Relaxed surfaces of ThPtSb3 (Pbcm)

Miller indices refer to the conventional cell with roughly a = 12.8 Å, b = 6.3 Å, c = 12.5 Å. A slab's termination, or an adsorbate's site, needn't be the most stable one. Unless it was free, the lattice is the bulk crystal's, which may come from another functional.

A (100) slab (8 Pt, 24 Sb and 8 Th atoms), relaxed in r2SCAN:
40
Lattice="6.4625 0 0 0 12.5641 0 0 0 27.5162" pbc="T T F"
Sb 5.258 0.522 7.789
Sb 1.033 2.623 7.775
Sb 4.446 6.804 7.789
Sb 2.209 8.905 7.775
Pt 3.212 1.797 8.998
Pt 0.03 8.079 8.998
Pt 3.437 4.795 9.269
Pt 6.268 11.077 9.269
Sb 5.37 3.1 9.756
Sb 4.335 9.382 9.756
Sb 1.458 6.253 10.296
Sb 1.784 12.535 10.296
Th 4.932 0.008 11.248
Th 4.773 6.29 11.248
Th 1.644 3.082 11.293
Th 1.598 9.364 11.293
Sb 3.188 4.705 13.711
Sb 6.423 4.716 13.71
Sb 0.055 10.987 13.711
Sb 3.282 10.998 13.71
Sb 3.191 1.562 13.753
Sb 6.419 1.572 13.752
Sb 0.051 7.844 13.753
Sb 3.286 7.854 13.752
Th 4.875 3.196 16.169
Th 1.701 6.269 16.214
Th 4.83 9.478 16.169
Th 1.541 12.551 16.214
Sb 4.69 0.025 17.166
Sb 5.015 6.307 17.166
Sb 2.139 3.177 17.706
Sb 1.104 9.459 17.706
Pt 0.205 1.482 18.193
Pt 3.037 7.765 18.193
Pt 6.444 4.481 18.464
Pt 3.261 10.763 18.464
Sb 4.265 3.654 19.687
Sb 2.027 5.755 19.673
Sb 5.44 9.936 19.687
Sb 1.215 12.037 19.673

A (110) slab (16 Pt, 48 Sb and 16 Th atoms), relaxed in r2SCAN:
80
Lattice="12.5641 0 0 0 14.2192 0 0 0 27.6786" pbc="T T F"
Sb 9.423 0.106 7.892
Sb 3.141 0.1 8.146
Sb 7.978 3.834 8.395
Sb 10.868 3.834 8.395
Th 6.36 0.868 8.669
Th 12.486 0.868 8.669
Sb 3.141 11.536 8.921
Pt 7.808 12.532 9.088
Pt 11.038 12.532 9.088
Sb 6.43 10.241 9.229
Sb 12.416 10.241 9.229
Sb 9.423 10.645 10.433
Sb 1.569 2.779 10.652
Sb 4.713 2.779 10.652
Th 3.141 5.571 10.74
Th 9.423 5.529 10.829
Pt 7.939 8.487 10.754
Pt 10.908 8.487 10.754
Sb 0.033 6.358 10.852
Sb 6.249 6.358 10.852
Sb 3.141 8.723 10.931
Sb 7.839 2.53 11.031
Sb 11.007 2.53 11.031
Sb 0.059 13.159 11.142
Sb 6.223 13.159 11.142
Pt 1.658 11.02 11.168
Pt 4.624 11.02 11.168
Th 3.141 14.065 11.324
Th 9.423 13.773 11.418
Sb 0.074 9.395 12.539
Sb 6.208 9.395 12.539
Pt 1.633 7.267 12.99
Pt 4.649 7.267 12.99
Sb 9.423 7.953 12.983
Th 0.007 4.185 13.384
Th 6.276 4.185 13.384
Sb 3.141 11.787 13.697
Sb 1.548 1.302 13.78
Sb 4.734 1.302 13.78
Sb 3.141 4.954 13.775
Sb 7.83 1.168 13.899
Sb 11.016 1.168 13.899
Sb 9.423 11.736 13.903
Sb 9.423 4.902 13.982
Th 6.289 12.504 14.295
Th 12.558 12.504 14.295
Sb 3.141 8.737 14.695
Pt 7.915 9.423 14.689
Pt 10.931 9.423 14.689
Sb 6.357 7.295 15.139
Sb 12.49 7.295 15.139
Th 3.141 2.917 16.26
Th 9.423 2.625 16.354
Sb 6.341 3.53 16.537
Sb 12.505 3.53 16.537
Pt 7.94 5.67 16.511
Pt 10.906 5.67 16.511
Sb 1.557 14.16 16.648
Sb 4.725 14.16 16.648
Sb 9.423 7.967 16.747
Sb 6.315 10.332 16.826
Sb 12.531 10.332 16.826
Th 3.141 11.161 16.85
Pt 1.657 8.202 16.925
Pt 4.625 8.202 16.925
Th 9.423 11.119 16.939
Sb 7.851 13.911 17.027
Sb 10.995 13.911 17.027
Sb 3.141 6.045 17.246
Sb 0.148 6.448 18.45
Sb 6.134 6.448 18.45
Pt 1.526 4.157 18.591
Pt 4.756 4.157 18.591
Sb 9.423 5.153 18.757
Th 0.078 1.603 19.009
Th 6.204 1.603 19.009
Sb 1.696 12.856 19.284
Sb 4.586 12.856 19.284
Sb 9.423 2.37 19.533
Sb 3.141 2.365 19.787

A (101) slab (16 Pt, 48 Sb and 16 Th atoms), relaxed in r2SCAN:
80
Lattice="6.4625 0 0 0 17.8403 0 0 0 33.7476" pbc="T T F"
Sb 1.597 15.654 7.789
Sb 1.098 1.771 8.22
Pt 3.034 17.806 8.473
Th 4.755 15.174 8.581
Sb 3.319 12.215 9.065
Sb 6.449 12.291 9.055
Sb 5.226 0.597 9.715
Sb 1.656 4.657 9.84
Th 4.994 9.504 9.899
Sb 4.848 4.379 10.033
Pt 3.067 2.355 10.087
Sb 1.813 8.785 10.108
Pt 3.435 6.572 10.595
Th 1.513 17.234 10.705
Sb 3.133 14.428 11.28
Sb 6.31 14.405 11.336
Sb 5.821 7.127 11.789
Th 1.578 11.609 11.893
Pt 0.194 4.573 12.134
Sb 1.66 2.282 12.363
Pt 3.401 8.691 12.531
Sb 4.788 11.082 12.526
Th 4.915 1.815 12.825
Sb 2.478 6.066 12.972
Sb 3.146 16.722 13.507
Sb 6.31 16.653 13.53
Th 4.618 13.855 14.153
Pt 0.19 6.771 14.385
Sb 1.525 9.105 14.387
Sb 5.05 4.469 14.578
Sb 1.346 13.247 14.707
Sb 4.756 8.595 14.86
Pt 6.106 10.94 14.93
Th 1.79 3.842 15.178
Sb 0.129 1.048 15.702
Sb 3.395 1.007 15.734
Sb 3.742 11.613 16.305
Th 1.6 16.038 16.366
Pt 2.875 9.077 16.72
Sb 1.581 6.657 16.777
Pt 6.106 13.044 17.028
Sb 4.812 15.464 16.97
Th 4.831 6.082 17.381
Sb 0.511 10.508 17.442
Sb 3.36 3.232 18.045
Sb 0.164 3.273 18.013
Th 5.021 0.438 18.569
Pt 2.875 11.18 18.818
Sb 1.525 13.526 18.888
Sb 4.578 8.874 19.04
Sb 1.819 17.652 19.169
Sb 4.756 13.016 19.361
Pt 3.422 15.35 19.363
Th 1.387 8.266 19.595
Sb 6.378 5.398 20.24
Sb 3.078 5.468 20.218
Sb 5.71 16.054 20.775
Th 1.684 2.465 20.923
Sb 1.557 11.039 21.222
Pt 0.169 13.43 21.216
Sb 4.891 1.998 21.385
Pt 3.425 17.548 21.613
Th 4.809 10.512 21.854
Sb 2.589 14.993 21.959
Sb 3.078 7.716 22.412
Sb 6.364 7.693 22.468
Th 4.744 4.887 23.042
Pt 0.204 15.549 23.152
Sb 5.044 13.336 23.64
Pt 6.298 1.925 23.66
Sb 1.617 17.742 23.714
Th 1.762 12.617 23.848
Sb 4.888 17.463 23.907
Sb 1.995 3.684 24.032
Sb 3.218 9.83 24.692
Sb 0.088 9.906 24.682
Th 1.523 6.947 25.166
Pt 6.265 4.315 25.275
Sb 4.329 2.509 25.528
Sb 4.828 6.467 25.958

A (102) slab (16 Pt, 48 Sb and 16 Th atoms), relaxed in r2SCAN:
80
Lattice="6.4625 0 0 0 28.2761 0 0 0 26.1717" pbc="T T F"
Sb 0.831 1.114 7.768
Sb 2.4 15.252 7.768
Pt 0.066 3.645 8.405
Pt 3.165 17.783 8.405
Sb 4.689 13.4 8.633
Sb 5.004 27.538 8.633
Sb 4.809 5.595 8.825
Th 1.643 6.181 8.839
Sb 3.226 9.163 8.76
Sb 0.34 9.263 8.764
Sb 4.885 19.733 8.825
Th 1.588 20.319 8.839
Sb 0.005 23.301 8.76
Sb 2.891 23.401 8.764
Th 1.852 12.213 9.287
Th 1.38 26.351 9.287
Pt 2.941 0.648 9.66
Pt 0.291 14.787 9.66
Sb 4.842 2.504 10.198
Sb 1.735 2.963 10.247
Sb 4.852 16.642 10.198
Sb 1.497 17.101 10.247
Pt 3.468 4.745 11.159
Th 5.019 7.745 11.245
Pt 6.226 18.883 11.159
Th 4.675 21.883 11.245
Sb 0.15 10.612 11.626
Sb 3.082 24.75 11.626
Sb 3.338 10.563 11.661
Sb 6.356 24.701 11.661
Sb 1.765 6.975 11.794
Sb 1.706 14.129 11.838
Sb 1.466 21.113 11.794
Sb 1.526 28.267 11.838
Th 4.882 13.473 11.954
Th 4.812 27.612 11.954
Pt 0.118 2.342 12.251
Pt 3.113 16.48 12.251
Sb 5.743 4.901 12.686
Sb 3.951 19.04 12.686
Sb 2.512 3.473 13.485
Sb 0.719 17.611 13.485
Pt 3.35 6.032 13.92
Pt 6.344 20.17 13.92
Th 1.58 9.039 14.217
Th 1.651 23.177 14.217
Sb 4.757 8.383 14.334
Sb 4.937 22.521 14.334
Sb 4.996 1.399 14.378
Sb 4.697 15.537 14.378
Sb 3.125 11.949 14.511
Sb 6.313 11.901 14.546
Sb 3.381 26.039 14.546
Sb 0.107 26.087 14.511
Th 1.788 0.629 14.927
Th 1.443 14.767 14.927
Pt 0.237 3.629 15.013
Pt 2.994 17.767 15.013
Sb 4.966 5.411 15.924
Sb 4.728 19.549 15.924
Sb 1.61 5.87 15.974
Sb 1.621 20.009 15.974
Pt 6.172 7.726 16.512
Pt 3.522 21.864 16.512
Th 4.611 10.299 16.884
Th 5.083 24.437 16.884
Th 4.874 2.193 17.333
Sb 1.578 2.779 17.346
Th 4.82 16.331 17.333
Sb 1.653 16.918 17.346
Sb 6.122 13.249 17.407
Sb 3.237 13.349 17.412
Sb 3.572 27.387 17.407
Sb 6.457 27.487 17.412
Sb 1.773 9.113 17.539
Sb 1.458 23.251 17.539
Pt 3.297 4.729 17.766
Pt 6.397 18.867 17.766
Sb 4.063 7.26 18.404
Sb 5.631 21.398 18.404
